Relaxed point defects in La2Si3O9 (P63/m)

Each is one defect in a periodic cell, named by the atoms that it adds and removes. Nearby atoms may have rearranged, and its site needn't be the most stable one. Unless it was free, the lattice is the bulk crystal's, which may come from another functional.

One O vacancy (La12O53Si18, charge +2), loosely relaxed in r2SCAN:
83
Lattice="0 0 10.1606 10.1789 5.8768 0 0 11.7536 0" pbc="T T T"
La 3.429 9.727 0.157
La 10.097 9.896 0.24
La 6.582 3.818 0.265
O 1.945 7.989 1.147
O 5.8 9.351 1.147
O 9.167 12.161 1.081
O 2.172 3.516 1.175
O 5.996 6.06 1.183
O 8.71 8.022 1.177
O 2.687 11.868 1.192
O 5.032 13.831 1.178
O 9.405 14.649 1.761
O 8.803 5.539 2.275
Si 8.802 13.127 2.32
O 7.258 13.722 2.402
O 0.66 1.299 2.52
Si 2.655 4.276 2.518
O 4.258 4.638 2.506
Si 5.114 6.051 2.544
Si 9.194 7.157 2.459
Si 2.355 7.277 2.55
Si 5.934 10.054 2.527
O 5.745 11.608 2.512
Si 5.679 13.246 2.517
O 1.838 5.716 2.551
O 4.016 7.274 2.583
O 1.041 10.462 2.645
Si 1.822 11.907 2.553
Si 9.653 15.965 2.755
O 9.286 12.518 3.719
O 8.695 7.901 3.815
O 2.206 3.505 3.871
O 6.043 6.013 3.869
O 1.894 8.059 3.89
O 5.814 9.371 3.917
O 2.766 11.945 3.859
O 5.167 13.833 3.909
O 9.123 15.496 4.186
La 10.141 9.866 4.777
La 3.424 9.76 4.926
La 6.73 15.54 4.876
La 3.266 1.963 5.365
La 6.897 7.669 5.367
La 0.035 7.922 5.467
O 0.897 2.416 6.227
O 0.752 5.661 6.237
O 4.587 8.167 6.248
O 8.276 9.635 6.23
O 4.862 3.615 6.3
O 7.495 5.518 6.317
O 1.59 9.695 6.311
O 4.173 11.585 6.284
O 7.915 14.118 6.365
Si 0.499 1.668 7.603
O 2.751 4.422 7.552
Si 4.401 4.417 7.616
Si 8.412 5.53 7.637
Si 1.669 5.639 7.568
O 4.898 5.97 7.628
O 9.11 7.04 7.625
O 2.493 7.079 7.577
Si 4.111 7.413 7.595
O 6.172 10.371 7.593
Si 7.813 10.363 7.608
Si 1.081 10.462 7.632
Si 5.062 11.567 7.636
O 1.446 12.054 7.641
O 9.621 16.186 7.603
O 8.316 11.924 7.704
O 5.892 12.981 7.74
Si 7.481 13.348 7.717
O 0.92 2.462 8.94
O 0.796 5.674 8.931
O 4.568 8.186 8.939
O 8.254 9.546 8.935
O 4.785 3.668 8.997
O 7.574 5.471 9.016
O 1.526 9.69 8.98
O 4.123 11.505 8.95
O 7.944 14.143 9.061
La 0.141 7.823 9.733
La 6.881 7.675 9.817
La 3.19 1.909 9.856

One La vacancy (La11O54Si18, charge -3), relaxed in r2SCAN:
83
Lattice="0 0 10.1606 10.1789 5.8768 0 0 11.7536 0" pbc="T T T"
La 3.389 9.797 0.203
La 6.788 3.919 0.258
O 5.948 6.038 1.205
O 1.933 8.026 1.202
O 5.653 9.417 1.201
O 2.587 11.947 1.201
O 5.369 13.888 1.206
O 9.044 15.334 1.208
O 2.622 3.427 1.347
O 8.437 7.77 1.346
O 9.295 12.31 1.345
Si 2.364 7.255 2.549
Si 6.107 10.174 2.549
O 0.544 1.345 2.576
O 1.956 5.681 2.573
Si 5.165 6.149 2.605
O 4.019 7.32 2.584
O 0.939 10.493 2.589
O 7.674 10.607 2.575
O 5.223 11.575 2.585
Si 1.706 11.961 2.55
Si 5.664 13.154 2.605
Si 9.53 15.959 2.606
Si 2.817 4.279 2.657
Si 9.078 7.174 2.656
Si 8.459 12.055 2.655
O 4.391 4.72 2.849
O 8.675 5.589 2.846
O 7.29 13.198 2.845
O 6.113 6.246 3.904
O 1.882 8.001 3.898
O 5.701 9.384 3.898
O 2.596 12.008 3.898
O 5.109 13.925 3.905
O 9.142 15.091 3.907
O 2.298 3.535 3.993
O 8.691 7.993 3.993
O 9.364 11.979 3.991
La 6.789 3.919 4.733
La 3.392 9.8 4.745
La 10.176 9.791 4.695
La 3.326 1.982 5.426
La 0.023 7.766 5.427
La 6.831 7.885 5.427
O 1.025 2.374 6.189
O 4.944 3.772 6.235
O 0.82 5.573 6.191
O 7.579 5.59 6.236
O 4.544 8.315 6.219
O 1.531 9.539 6.218
O 8.328 9.677 6.19
O 4.098 11.54 6.22
O 7.839 14.146 6.235
O 2.536 7.095 7.371
O 6.156 10.406 7.379
O 1.482 11.886 7.38
Si 4.092 7.512 7.543
Si 1.061 10.33 7.544
Si 5.019 11.548 7.545
Si 0.677 1.573 7.552
O 2.841 4.499 7.586
Si 4.486 4.531 7.584
Si 8.465 5.607 7.585
Si 1.692 5.676 7.55
O 4.957 6.103 7.557
O 9.262 7.047 7.589
Si 7.806 10.378 7.552
O 8.256 11.96 7.589
O 5.811 12.998 7.558
Si 7.409 13.372 7.585
O 9.588 16.165 7.558
O 1.274 2.233 8.856
O 4.933 3.771 8.931
O 7.583 5.6 8.932
O 0.83 5.865 8.858
O 4.474 8.268 8.911
O 8.077 9.531 8.856
O 1.526 9.618 8.911
O 4.171 11.503 8.912
O 7.845 14.139 8.931
La 3.28 2.057 9.924
La 6.918 7.886 9.924
La 10.156 13.568 9.922

One La vacancy (La11O54Si18, charge -2, atomic moments summing to 0.9 μB), relaxed in r2SCAN:
83
Lattice="0 0 10.1606 10.1789 5.8768 0 0 11.7536 0" pbc="T T T"
La 3.394 9.8 0.231
La 6.796 15.668 0.264
O 5.946 6.046 1.198
O 1.92 8.018 1.203
O 5.67 9.408 1.202
O 2.586 11.971 1.198
O 5.353 13.878 1.196
O 9.064 15.327 1.198
O 2.614 3.43 1.329
O 8.441 7.772 1.332
O 9.295 12.3 1.328
O 0.541 1.354 2.579
Si 2.817 4.277 2.645
O 1.949 5.676 2.578
Si 5.159 6.15 2.598
Si 9.075 7.172 2.646
Si 2.356 7.252 2.554
O 4.011 7.32 2.579
Si 6.116 10.168 2.553
O 0.949 10.501 2.582
O 7.683 10.606 2.581
O 5.225 11.566 2.578
Si 1.708 11.974 2.553
Si 8.459 12.059 2.644
Si 5.662 13.145 2.596
Si 9.542 15.961 2.598
O 4.391 4.716 2.831
O 8.676 5.586 2.828
O 7.29 13.202 2.822
O 6.109 6.243 3.896
O 1.882 8.003 3.904
O 5.701 9.381 3.902
O 2.599 12.015 3.9
O 5.111 13.922 3.896
O 9.149 15.093 3.898
O 2.299 3.527 3.981
O 8.684 7.991 3.985
O 9.367 11.99 3.981
La 10.172 9.797 4.628
La 6.794 15.668 4.726
La 3.392 9.803 4.757
La 3.347 1.989 5.418
La 0.018 7.78 5.421
La 6.821 7.87 5.42
O 1.008 2.385 6.186
O 4.956 3.765 6.234
O 0.822 5.553 6.185
O 7.564 5.582 6.235
O 4.528 8.307 6.236
O 1.531 9.565 6.24
O 8.338 9.686 6.178
O 4.109 11.538 6.241
O 7.847 14.157 6.235
O 2.52 7.078 7.418
O 6.174 10.406 7.425
O 1.473 11.912 7.445
Si 0.632 1.583 7.529
Si 1.705 5.64 7.53
Si 7.827 10.403 7.528
O 2.849 4.466 7.576
Si 4.5 4.517 7.586
Si 8.442 5.601 7.586
O 4.945 6.095 7.569
O 9.226 7.055 7.575
Si 4.087 7.506 7.564
Si 1.056 10.338 7.573
Si 5.026 11.554 7.567
O 8.278 11.977 7.582
O 5.826 12.998 7.57
Si 7.419 13.388 7.587
O 9.586 16.181 7.573
O 1.202 2.277 8.846
O 8.136 9.545 8.833
O 4.94 3.758 8.936
O 7.567 5.601 8.936
O 0.832 5.794 8.852
O 4.469 8.264 8.93
O 1.522 9.624 8.935
O 4.177 11.509 8.933
O 7.859 14.147 8.936
La 3.309 2.058 9.932
La 6.902 7.863 9.932
La 10.151 13.578 9.929

One Si vacancy (La12O54Si17, charge -4), relaxed in r2SCAN:
83
Lattice="0 0 10.1606 10.1789 5.8768 0 0 11.7536 0" pbc="T T T"
La 6.944 4.046 0.242
La 0.076 3.665 0.368
La 3.003 10.022 0.461
O 2.639 12.097 0.817
O 2.463 3.457 1.14
O 8.365 7.896 1.139
O 5.998 6.139 1.197
O 1.799 7.765 1.161
O 5.45 9.49 1.208
O 9.391 11.77 1.192
O 5.515 14.034 1.187
O 9.203 15.346 1.203
O 0.185 2.609 2.539
Si 2.798 4.158 2.54
O 4.371 4.63 2.542
O 1.879 5.525 2.543
O 9.336 5.867 2.54
Si 5.108 6.084 2.54
Si 2.287 7.103 2.54
O 3.933 7.214 2.542
Si 9.078 7.476 2.539
O 1.321 10.102 2.537
Si 5.944 10.237 2.54
O 7.563 10.465 2.539
O 5.273 11.736 2.538
Si 8.514 11.799 2.539
O 7.527 13.095 2.539
Si 5.887 13.249 2.539
Si 9.903 16.055 2.539
O 2.463 3.453 3.937
O 6.002 6.14 3.88
O 1.798 7.769 3.918
O 8.367 7.896 3.941
O 5.452 9.493 3.874
O 9.389 11.77 3.888
O 5.516 14.033 3.892
O 9.206 15.347 3.877
O 2.641 12.095 4.261
La 3.005 10.02 4.62
La 0.077 3.664 4.709
La 6.943 4.046 4.836
La 10.154 13.535 5.301
La 6.535 8.002 5.354
La 3.541 13.625 5.355
O 1.218 2.314 6.287
O 5.104 3.898 6.284
O 0.797 5.476 6.265
O 7.506 5.856 6.281
O 4.271 8.347 6.253
O 1.265 9.508 6.275
O 8.329 9.562 6.256
O 4.25 11.399 6.272
O 7.904 14.087 6.272
Si 0.761 1.552 7.619
O 2.915 4.472 7.62
Si 4.565 4.612 7.62
Si 1.67 5.544 7.619
Si 8.397 5.835 7.619
O 4.864 6.229 7.62
O 2.346 7.052 7.619
O 9.332 7.169 7.619
Si 3.9 7.592 7.62
O 6.26 10.237 7.62
Si 0.871 10.296 7.62
Si 7.917 10.303 7.62
Si 5.09 11.401 7.621
O 1.47 11.818 7.62
O 8.332 11.897 7.619
O 5.898 12.873 7.619
Si 7.469 13.311 7.619
O 9.41 16.313 7.619
O 1.218 2.317 8.95
O 5.106 3.897 8.954
O 0.796 5.478 8.974
O 7.506 5.857 8.957
O 4.27 8.349 8.986
O 1.264 9.509 8.966
O 8.328 9.563 8.984
O 4.252 11.4 8.971
O 7.905 14.087 8.966
La 6.533 8.002 9.886
La 10.155 13.535 9.939
La 3.541 13.627 9.884

One Si vacancy (La12O54Si17, charge -3, atomic moments summing to 0.9 μB), loosely relaxed in r2SCAN:
83
Lattice="0 0 10.1606 10.1789 5.8768 0 0 11.7536 0" pbc="T T T"
La 6.931 4.05 0.239
La 0.074 3.676 0.354
La 3.068 10.009 0.4
O 2.702 12.046 0.839
O 2.469 3.473 1.11
O 8.387 7.915 1.144
O 6.011 6.144 1.204
O 1.785 7.851 1.237
O 5.455 9.49 1.212
O 9.388 11.776 1.204
O 5.512 14.025 1.179
O 9.283 15.388 1.255
O 0.205 2.648 2.543
Si 2.809 4.166 2.509
O 4.38 4.638 2.537
O 1.89 5.533 2.545
Si 5.119 6.093 2.545
Si 9.101 7.521 2.55
Si 5.881 13.241 2.531
O 9.362 5.913 2.584
Si 2.292 7.11 2.57
O 3.938 7.223 2.56
Si 5.942 10.231 2.551
O 7.558 10.473 2.557
O 5.266 11.729 2.559
Si 8.509 11.804 2.55
O 7.522 13.105 2.552
Si 9.892 16.109 2.617
O 1.348 10.199 2.731
O 2.487 3.426 3.901
O 6.012 6.143 3.887
O 8.38 7.943 3.946
O 5.451 9.474 3.882
O 9.391 11.786 3.897
O 5.479 14.019 3.884
O 9.185 15.375 3.922
O 1.808 7.758 3.961
O 2.475 12.018 4.181
La 0.076 3.69 4.714
La 3.055 9.837 4.677
La 6.917 4.042 4.834
La 10.116 13.526 5.339
La 3.539 13.667 5.302
La 6.582 7.991 5.367
O 8.352 9.573 6.249
O 4.225 11.45 6.177
O 1.265 2.291 6.264
O 4.998 3.82 6.258
O 0.784 5.485 6.282
O 7.496 5.824 6.286
O 4.278 8.34 6.256
O 1.286 9.479 6.283
O 7.883 14.115 6.284
O 6.245 10.26 7.527
Si 5.072 11.418 7.541
Si 0.775 1.536 7.598
Si 4.528 4.576 7.609
Si 1.656 5.554 7.639
Si 8.41 5.818 7.611
O 4.857 6.185 7.57
O 2.358 7.047 7.624
O 9.342 7.157 7.573
Si 3.916 7.558 7.616
Si 0.881 10.279 7.622
Si 7.904 10.322 7.597
O 1.478 11.8 7.611
O 8.317 11.917 7.601
O 5.875 12.888 7.583
Si 7.448 13.324 7.624
O 9.421 16.294 7.614
O 2.881 4.46 7.653
O 1.209 2.305 8.935
O 5.113 3.877 8.934
O 4.216 11.383 8.879
O 0.778 5.512 8.992
O 7.529 5.85 8.958
O 4.309 8.315 8.976
O 1.277 9.492 8.969
O 8.292 9.584 8.97
O 7.888 14.084 8.981
La 6.566 7.993 9.893
La 3.528 13.606 9.873
La 10.153 13.552 9.973

One interstitial La atom (La13O54Si18, charge +3), loosely relaxed in r2SCAN:
85
Lattice="0 0 10.1606 10.1789 5.8768 0 0 11.7536 0" pbc="T T T"
La 0.002 0.002 0.001
La 3.498 9.817 0.329
La 10.109 9.88 0.327
La 6.749 15.575 0.327
O 8.775 7.77 1.069
O 2.34 12.031 1.068
O 9.244 15.471 1.067
O 2.266 3.498 1.158
O 6.021 6.096 1.159
O 1.893 8.047 1.157
O 5.741 9.301 1.194
O 9.436 12.08 1.191
O 5.183 13.888 1.19
O 7.749 10.555 2.428
O 5.266 11.523 2.429
O 7.346 13.19 2.427
Si 2.72 4.271 2.516
O 4.316 4.658 2.515
O 1.873 5.692 2.516
Si 5.124 6.102 2.517
Si 2.336 7.268 2.516
O 3.991 7.29 2.516
Si 6.165 10.135 2.513
Si 8.5 12.028 2.51
Si 5.694 13.104 2.51
O 0.554 1.4 2.595
O 8.693 5.662 2.592
Si 9.075 7.255 2.597
O 0.932 10.58 2.59
Si 1.742 12.027 2.595
Si 9.54 15.991 2.593
O 8.581 8.108 3.834
O 2.731 12.024 3.83
O 9.047 15.137 3.83
O 2.277 3.476 3.855
O 6.034 6.115 3.856
O 1.868 8.05 3.854
O 5.732 9.413 3.888
O 9.343 12.014 3.884
O 5.285 13.842 3.883
La 3.448 9.785 4.802
La 10.159 9.848 4.802
La 6.75 15.632 4.803
La 3.43 1.997 5.348
La 0.013 7.789 5.348
La 6.735 7.849 5.355
O 1.135 2.507 6.325
O 4.891 3.795 6.268
O 0.838 5.623 6.268
O 7.441 5.607 6.329
O 4.449 8.219 6.271
O 1.601 9.523 6.326
O 8.309 9.59 6.298
O 4.147 11.519 6.298
O 7.901 14.159 6.297
O 9.246 7.058 7.548
Si 0.637 1.645 7.556
Si 4.485 4.531 7.643
Si 1.678 5.607 7.643
Si 8.439 5.611 7.557
Si 4.014 7.5 7.646
O 6.188 10.346 7.64
Si 1.104 10.384 7.557
Si 7.843 10.369 7.638
Si 5.055 11.535 7.638
O 8.306 11.945 7.64
O 1.486 11.976 7.553
O 5.863 12.98 7.639
Si 7.459 13.366 7.637
O 9.626 16.237 7.555
O 2.834 4.447 7.729
O 4.914 6.112 7.728
O 2.431 7.08 7.729
O 4.999 3.748 8.962
O 0.742 5.556 8.962
O 4.437 8.336 8.965
O 8.287 9.588 8.994
O 4.157 11.54 8.995
O 7.913 14.142 8.993
O 0.93 2.159 9.086
O 7.847 5.612 9.087
O 1.403 9.872 9.087
La 3.434 2.058 9.828
La 0.063 7.758 9.826
La 6.683 7.827 9.832

O in place of one Si atom (La12O55Si17, charge -2), loosely relaxed in r2SCAN:
84
Lattice="0 0 10.1606 10.1789 5.8768 0 0 11.7536 0" pbc="T T T"
La 6.874 4.133 0.206
La 3.13 9.676 0.299
La 0.146 3.659 0.362
O 2.427 11.874 0.919
O 8.416 7.967 1.122
O 2.548 3.377 1.207
O 5.987 6.225 1.171
O 1.733 7.831 1.166
O 5.431 9.451 1.194
O 9.429 11.717 1.185
O 5.543 14.08 1.178
O 9.087 15.412 1.155
O 1.371 11.884 1.827
O 1.186 10.429 2.314
O 5.3 11.767 2.406
O 4.409 4.685 2.549
O 1.907 5.529 2.512
Si 5.111 6.164 2.524
Si 2.255 7.121 2.52
O 3.898 7.267 2.503
Si 9.06 7.556 2.548
Si 5.922 10.254 2.505
O 7.544 10.447 2.488
Si 8.527 11.748 2.52
O 7.583 13.08 2.494
Si 5.949 13.258 2.508
Si 9.665 16.143 2.482
O 0.236 2.58 2.552
Si 2.852 4.171 2.579
O 9.105 5.912 2.602
O 1.734 7.881 3.837
O 9.229 15.357 3.829
O 5.998 6.231 3.868
O 8.388 8.027 3.943
O 5.437 9.55 3.866
O 9.399 11.708 3.87
O 5.571 14.02 3.871
O 2.513 3.47 3.975
O 2.876 11.928 4.178
La 0.122 3.649 4.76
La 6.891 4.103 4.838
La 3.113 9.904 4.805
La 6.6 8.061 5.343
La 3.598 13.54 5.31
La 10.076 13.507 5.272
O 1.293 2.218 6.292
O 5.093 3.839 6.29
O 0.75 5.512 6.269
O 7.562 5.909 6.261
O 4.357 8.288 6.267
O 1.206 9.428 6.296
O 8.31 9.634 6.287
O 7.838 14.102 6.257
O 4.198 11.335 6.454
Si 0.848 1.483 7.648
O 2.858 4.446 7.558
Si 4.498 4.544 7.604
Si 1.654 5.557 7.602
Si 8.427 5.865 7.619
O 2.385 7.034 7.583
Si 3.945 7.504 7.601
Si 0.835 10.225 7.643
Si 7.42 13.36 7.628
O 4.865 6.137 7.653
O 9.404 7.17 7.681
Si 7.943 10.362 7.668
O 1.488 11.721 7.663
O 8.322 11.967 7.673
O 5.851 12.892 7.694
O 9.385 16.302 7.661
O 6.28 10.269 7.795
Si 5.085 11.406 7.768
O 7.483 5.91 8.924
O 1.369 2.241 8.975
O 4.96 3.793 8.961
O 0.813 5.504 8.978
O 4.306 8.302 8.957
O 1.245 9.404 8.974
O 8.433 9.609 8.998
O 7.846 14.161 8.962
O 4.252 11.431 9.147
La 6.652 8.057 9.856
La 10.029 13.486 9.914
La 3.635 13.689 9.931

O in place of one Si atom (La12O55Si17, charge -1, atomic moments summing to 0.9 μB), loosely relaxed in r2SCAN:
84
Lattice="0 0 10.1606 10.1789 5.8768 0 0 11.7536 0" pbc="T T T"
La 6.902 4.14 0.207
La 0.144 3.673 0.338
La 3.142 9.638 0.262
O 8.44 7.98 1.119
O 2.461 11.89 1.129
O 2.559 3.377 1.187
O 6.002 6.224 1.174
O 1.726 7.832 1.176
O 5.414 9.464 1.179
O 9.401 11.715 1.189
O 5.54 14.079 1.176
O 9.142 15.42 1.172
O 1.674 11.838 2.219
O 1.263 10.352 2.407
O 5.263 11.768 2.425
O 0.261 2.625 2.545
O 4.414 4.684 2.544
O 1.904 5.517 2.514
Si 5.114 6.163 2.52
Si 2.252 7.11 2.524
O 3.895 7.263 2.5
Si 9.102 7.58 2.539
Si 5.894 10.254 2.503
O 7.514 10.446 2.51
Si 8.504 11.743 2.528
O 7.56 13.08 2.517
Si 5.926 13.256 2.513
Si 9.701 16.148 2.505
Si 2.858 4.166 2.562
O 9.255 5.946 2.552
O 9.21 15.396 3.849
O 6.002 6.228 3.865
O 1.737 7.857 3.856
O 8.416 8.002 3.94
O 5.391 9.531 3.853
O 9.388 11.705 3.874
O 5.531 14.024 3.872
O 2.532 3.445 3.958
O 2.764 11.964 4.112
La 0.113 3.655 4.768
La 6.886 4.109 4.838
La 3.108 9.802 4.808
La 6.62 8.055 5.327
La 10.033 13.493 5.275
La 3.618 13.637 5.332
O 1.333 2.232 6.301
O 5.032 3.807 6.275
O 0.752 5.513 6.266
O 7.554 5.901 6.255
O 4.339 8.311 6.261
O 1.22 9.405 6.281
O 8.283 9.64 6.273
O 7.796 14.115 6.256
O 4.183 11.374 6.361
Si 0.861 1.47 7.637
O 2.849 4.443 7.595
Si 4.49 4.547 7.596
Si 1.648 5.563 7.605
Si 8.435 5.857 7.604
O 4.872 6.134 7.582
O 2.39 7.032 7.581
O 9.415 7.165 7.648
Si 3.948 7.496 7.586
Si 0.839 10.215 7.624
O 1.493 11.707 7.619
O 8.284 11.976 7.65
Si 7.383 13.368 7.627
O 9.39 16.289 7.64
Si 7.904 10.372 7.651
Si 5.036 11.421 7.714
O 5.801 12.912 7.695
O 6.235 10.291 7.765
O 7.5 5.908 8.919
O 4.326 8.274 8.949
O 1.378 2.199 8.985
O 4.982 3.814 8.952
O 0.796 5.52 8.974
O 1.251 9.403 8.961
O 8.401 9.62 8.979
O 7.825 14.159 8.964
O 4.153 11.433 9.07
La 6.673 8.053 9.863
La 10.01 13.482 9.923
La 3.664 13.73 9.905

La in place of one O atom (La13O53Si18, charge +1, atomic moments summing to 0.9 μB), relaxed in r2SCAN:
84
Lattice="0 0 10.1606 10.1789 5.8768 0 0 11.7536 0" pbc="T T T"
La 6.834 15.652 0.247
La 3.44 9.797 0.295
La 10.116 9.768 0.301
O 2.302 3.524 1.217
O 5.951 6.01 1.198
O 1.975 8.027 1.227
O 8.637 7.981 1.241
O 2.578 12.015 1.176
O 5.191 14.042 1.23
O 9.133 15.245 1.204
O 5.665 9.201 1.266
O 9.565 12.017 1.295
O 5.292 11.561 2.263
Si 5.714 13.134 2.423
O 7.366 13.165 2.364
Si 6.128 10.14 2.454
O 7.708 10.579 2.477
Si 1.722 11.997 2.547
Si 8.531 12.017 2.497
O 0.568 1.395 2.597
Si 2.695 4.273 2.593
O 1.878 5.7 2.606
O 8.668 5.654 2.617
Si 5.124 6.069 2.582
Si 9.091 7.247 2.606
Si 2.367 7.251 2.586
O 0.951 10.534 2.613
Si 9.537 16.007 2.572
O 4.291 4.642 2.715
O 4.012 7.278 2.669
O 2.22 3.473 3.914
O 6.051 6.13 3.907
O 1.841 8.026 3.906
O 2.674 12.018 3.863
O 9.088 15.194 3.904
O 8.632 8.005 3.965
O 5.753 9.711 3.99
O 9.084 12.057 4.033
O 5.422 13.619 3.955
La 6.806 4.022 4.785
La 3.318 9.774 4.767
La 10.091 9.755 4.949
La 6.782 11.754 5.157
La 3.312 2.025 5.344
La 0.061 7.876 5.419
La 6.733 7.834 5.472
O 4.909 3.741 6.223
O 0.845 5.68 6.236
O 4.387 8.247 6.225
O 4.325 11.565 6.179
O 7.815 13.988 6.208
O 1.12 2.332 6.3
O 7.624 5.595 6.263
O 1.577 9.63 6.305
O 6.245 10.325 7.315
O 8.285 11.795 7.333
Si 8.002 10.033 7.501
O 2.812 4.455 7.623
Si 4.466 4.493 7.593
Si 1.667 5.635 7.63
Si 8.491 5.613 7.622
O 4.901 6.076 7.596
Si 4.044 7.496 7.619
Si 5.095 11.459 7.626
O 5.946 12.886 7.605
Si 7.551 13.243 7.65
O 9.634 16.181 7.589
Si 0.693 1.589 7.667
O 9.307 7.033 7.69
O 2.457 7.085 7.709
Si 1.105 10.378 7.659
O 1.578 11.944 7.669
O 4.953 3.694 8.911
O 4.498 8.306 8.939
O 1.106 2.391 9
O 7.598 5.537 8.958
O 0.736 5.608 8.95
O 1.552 9.617 9.003
O 4.218 11.472 8.952
O 8.026 13.989 8.972
O 8.181 9.727 9.116
La 6.807 7.773 9.797
La 3.342 2.01 9.897
La 0.132 7.825 9.928

La in place of one O atom (La13O53Si18, charge -1), loosely relaxed in r2SCAN:
84
Lattice="0 0 10.1606 10.1789 5.8768 0 0 11.7536 0" pbc="T T T"
La 0.474 3.829 0.162
La 6.903 4.041 0.304
La 3.289 9.697 0.366
O 5.937 6.163 1.118
O 8.497 7.561 1.107
O 2.594 3.341 1.219
O 1.75 7.941 1.218
O 5.578 9.573 1.158
O 2.702 11.915 1.21
O 5.381 14.067 1.207
O 9.205 15.195 1.206
O 9.288 12.16 1.278
La 8.512 9.795 2.054
O 0.552 1.197 2.35
O 1.919 5.567 2.446
O 3.908 7.284 2.416
Si 5.1 6.177 2.5
Si 9.107 6.965 2.481
Si 2.266 7.167 2.537
Si 1.788 11.92 2.531
Si 2.832 4.194 2.568
O 4.387 4.707 2.642
O 1.06 10.42 2.622
O 5.223 11.82 2.606
Si 8.288 12.292 2.618
Si 5.727 13.356 2.615
Si 9.654 15.831 2.611
O 8.673 5.419 2.698
Si 5.946 10.293 2.668
O 7.367 13.658 2.73
O 8.702 7.891 3.745
O 6.035 6.315 3.807
O 4.998 9.514 3.79
O 2.398 3.45 3.929
O 1.817 7.83 3.936
O 9.295 11.973 3.898
O 2.562 12.071 3.932
O 5.215 14.122 3.933
O 9.259 15.103 3.981
La 0.095 3.821 4.748
La 6.895 4.088 4.795
La 3.046 9.825 4.89
La 6.656 8.241 5.062
La 3.509 13.728 5.414
La 10.082 13.504 5.452
O 1.184 2.308 6.249
O 7.611 5.875 6.211
O 5.063 3.8 6.295
O 0.822 5.482 6.254
O 4.482 8.335 6.261
O 4.21 11.466 6.275
O 7.771 14.139 6.288
O 1.269 9.413 6.386
O 8.356 9.587 6.352
O 2.48 7.059 7.459
O 1.501 11.795 7.496
Si 0.791 1.519 7.595
O 2.911 4.442 7.589
Si 4.564 4.532 7.639
Si 1.758 5.594 7.551
Si 8.419 5.811 7.604
O 4.93 6.124 7.639
Si 4.046 7.508 7.561
Si 5.056 11.419 7.641
O 8.296 11.976 7.639
Si 0.897 10.291 7.68
O 6.248 10.292 7.661
Si 7.914 10.362 7.697
O 5.804 12.908 7.728
Si 7.381 13.372 7.651
O 9.442 16.287 7.691
O 9.368 7.149 7.751
O 1.419 2.223 8.912
O 0.916 5.629 8.929
O 7.465 5.78 8.908
O 5.015 3.779 8.988
O 4.365 8.264 8.952
O 1.372 9.583 9.043
O 4.147 11.364 8.967
O 7.82 14.153 8.991
O 8.338 9.68 9.104
La 6.626 7.901 9.796
La 3.679 13.583 9.889
La 10.109 13.613 9.868

La in place of one O atom (La13O53Si18, charge -3, atomic moments summing to 0.8 μB), loosely relaxed in r2SCAN:
84
Lattice="0 0 10.1606 10.1789 5.8768 0 0 11.7536 0" pbc="T T T"
La 7.006 15.593 0.231
La 10.04 9.625 0.269
La 3.327 9.959 0.394
O 2.179 3.591 1.22
O 5.93 5.925 1.199
O 8.489 7.893 1.219
O 2.024 8.021 1.174
O 5.608 9.312 1.207
O 9.5 11.859 1.228
O 2.535 12.213 1.171
O 5.294 14.137 1.242
O 9.288 15.219 1.199
O 5.273 11.688 2.319
Si 5.783 13.231 2.45
O 7.439 13.168 2.363
Si 5.977 10.196 2.474
O 7.593 10.559 2.493
Si 8.516 11.928 2.473
O 0.459 1.455 2.556
Si 2.564 4.322 2.607
O 8.664 5.578 2.592
O 1.864 5.803 2.617
Si 5.104 5.946 2.583
Si 8.987 7.194 2.582
Si 2.438 7.334 2.569
O 1.003 10.647 2.619
Si 1.718 12.147 2.555
Si 9.636 15.982 2.569
O 4.181 4.589 2.711
O 4.076 7.213 2.661
O 2.057 3.546 3.927
O 6.049 5.968 3.892
O 8.5 7.919 3.937
O 1.925 8.092 3.895
O 2.593 12.247 3.909
O 9.228 15.185 3.909
O 5.651 9.718 3.994
O 9.145 11.939 3.97
O 5.522 13.759 3.965
La 3.233 9.97 4.7
La 7.008 15.719 4.85
La 9.931 9.666 4.997
La 6.787 11.767 5.24
La 6.532 7.826 5.45
La 3.379 2.205 5.471
La 0.147 7.71 5.476
O 7.924 13.851 6.064
O 5.055 3.879 6.24
O 0.951 5.483 6.198
O 4.219 8.283 6.222
O 4.424 11.74 6.222
O 1.088 2.341 6.314
O 7.617 5.691 6.285
O 1.459 9.599 6.287
O 8.363 11.398 7.034
Si 7.795 9.804 7.428
O 6.105 10.24 7.387
O 2.914 4.443 7.641
Si 4.565 4.562 7.619
Si 1.678 5.53 7.631
O 4.878 6.182 7.619
Si 3.931 7.558 7.631
Si 1.002 10.32 7.649
O 1.553 11.862 7.633
O 6.362 12.768 7.581
Si 8.161 13.136 7.642
O 9.536 16.233 7.626
Si 0.773 1.548 7.676
Si 8.469 5.72 7.65
O 2.369 7.036 7.731
O 9.368 7.067 7.739
Si 5.209 11.615 7.685
O 1.139 2.331 9.028
O 5.082 3.845 8.958
O 0.785 5.389 8.958
O 7.573 5.64 8.982
O 4.337 8.346 8.971
O 1.469 9.607 9.007
O 4.344 11.639 9.032
O 8.133 9.611 9.052
O 7.944 13.918 9.126
La 3.44 2.144 9.804
La 0.138 7.697 9.791
La 6.603 7.774 9.799
